Relaxed surfaces of NiN36B36 (P3m1)

Miller indices refer to the conventional cell with roughly a = 7.5 Å, c = 13.4 Å. A slab's termination, or an adsorbate's site, needn't be the most stable one. Unless it was free, the lattice is the bulk crystal's, which may come from another functional.

A (0001) slab (36 B, 36 N and 1 Ni atoms), relaxed in r2SCAN+rVV10 with the first 37 atoms held:
73
Lattice="7.5083 0 0 -3.7541 6.5024 0 0 0 24.0855" pbc="T T F"
B 0 0 10.088
N 0 1.447 10.201
N -2.501 5.779 10.201
N 2.501 5.779 10.201
B 2.508 0.003 10.267
B 5 0.003 10.267
N 2.504 1.446 10.26
N 5.004 1.446 10.26
B 1.257 2.171 10.267
B 3.754 2.167 10.27
B 6.251 2.171 10.267
N -1.251 3.612 10.31
N 1.251 3.612 10.31
N 3.754 3.611 10.26
B 0 4.335 10.315
B 2.503 4.328 10.267
B 5.006 4.328 10.267
N 0 5.78 10.31
Ni 0 0 12.095
N 2.51 0.004 13.841
N 4.998 0.004 13.841
B 2.505 1.446 13.847
B 5.003 1.446 13.847
B 0 1.452 13.823
N 1.258 2.172 13.841
N 3.754 2.167 13.844
N 6.25 2.172 13.841
B -1.253 3.612 13.826
B 1.253 3.612 13.826
B 3.754 3.609 13.847
N 0 4.335 13.808
N 2.502 4.327 13.841
N 5.006 4.327 13.841
B -2.496 5.776 13.823
B 0 5.782 13.826
B 2.496 5.776 13.823
N 0 0 14.001
N 0 0 6.966
N 2.503 0 6.966
N 5.005 0 6.966
B 0 1.446 6.967
B 2.503 1.445 6.968
B 5.005 1.445 6.968
N -1.251 2.168 6.966
N 1.251 2.168 6.966
N 3.754 2.167 6.964
B -1.251 3.612 6.969
B 1.251 3.612 6.969
B 3.754 3.612 6.968
N -2.503 4.335 6.966
N 0 4.335 6.969
N 2.503 4.335 6.966
B -2.502 5.779 6.967
B 0 5.78 6.969
B 2.502 5.779 6.967
B 0 0 17.115
B 2.503 0 17.113
B 5.006 0 17.113
N 0 1.445 17.116
N 2.503 1.445 17.115
N 5.005 1.445 17.115
B -1.251 2.168 17.113
B 1.251 2.168 17.113
B 3.754 2.167 17.114
N -1.251 3.612 17.116
N 1.251 3.612 17.116
N 3.754 3.612 17.115
B -2.503 4.335 17.113
B 0 4.335 17.114
B 2.503 4.335 17.113
N -2.503 5.78 17.116
N 0 5.78 17.116
N 2.503 5.78 17.116

A (0001) slab (36 B, 36 N and 1 Ni atoms), relaxed in r2SCAN+rVV10 with the first 36 atoms held:
73
Lattice="7.5083 0 0 -3.7541 6.5024 0 0 0 24.2498" pbc="T T F"
B 0 1.446 10.249
B -2.502 5.779 10.249
B 2.502 5.779 10.249
N 0 0 10.256
N 2.503 0 10.255
N 5.005 0 10.255
B 2.503 1.445 10.25
B 5.005 1.445 10.25
N -1.251 2.168 10.255
N 1.251 2.168 10.255
N 3.754 2.167 10.253
B -1.251 3.612 10.252
B 1.251 3.612 10.252
B 3.754 3.612 10.25
N -2.503 4.335 10.255
N 0 4.335 10.258
N 2.503 4.335 10.255
B 0 5.78 10.252
B 0 0 13.347
B 2.508 0.003 13.526
B 5 0.003 13.526
N 0 1.447 13.461
N 2.504 1.446 13.519
N 5.004 1.446 13.519
B 1.257 2.171 13.526
B 3.754 2.167 13.529
B 6.251 2.171 13.526
N 3.754 3.611 13.519
B 2.503 4.328 13.526
B 5.006 4.328 13.526
N -2.501 5.779 13.461
N 2.501 5.779 13.461
N -1.251 3.612 13.569
N 1.251 3.612 13.569
B 0 4.335 13.574
N 0 5.78 13.569
B 0 0 6.958
B 2.503 0 6.958
B 5.005 0 6.958
N 0 1.445 6.956
N 2.503 1.445 6.956
N 5.005 1.445 6.956
B -1.251 2.168 6.958
B 1.251 2.168 6.958
B 3.754 2.167 6.958
N -1.251 3.612 6.956
N 1.251 3.612 6.956
N 3.754 3.612 6.956
B -2.503 4.335 6.958
B 0 4.335 6.958
B 2.503 4.335 6.958
N -2.503 5.78 6.956
N 0 5.78 6.956
N 2.503 5.78 6.956
Ni 0 0 15.351
N 2.51 0.004 17.123
N 4.998 0.004 17.123
B 2.505 1.446 17.131
B 5.003 1.446 17.131
B 0 1.454 17.104
N 1.258 2.172 17.123
N 3.754 2.167 17.129
N 6.25 2.172 17.123
B -1.253 3.612 17.109
B 1.253 3.612 17.109
B 3.754 3.61 17.131
N 0 4.335 17.086
N 2.502 4.327 17.123
N 5.006 4.327 17.123
B -2.495 5.775 17.104
B 0 5.781 17.109
B 2.495 5.775 17.104
N 0 0 17.262
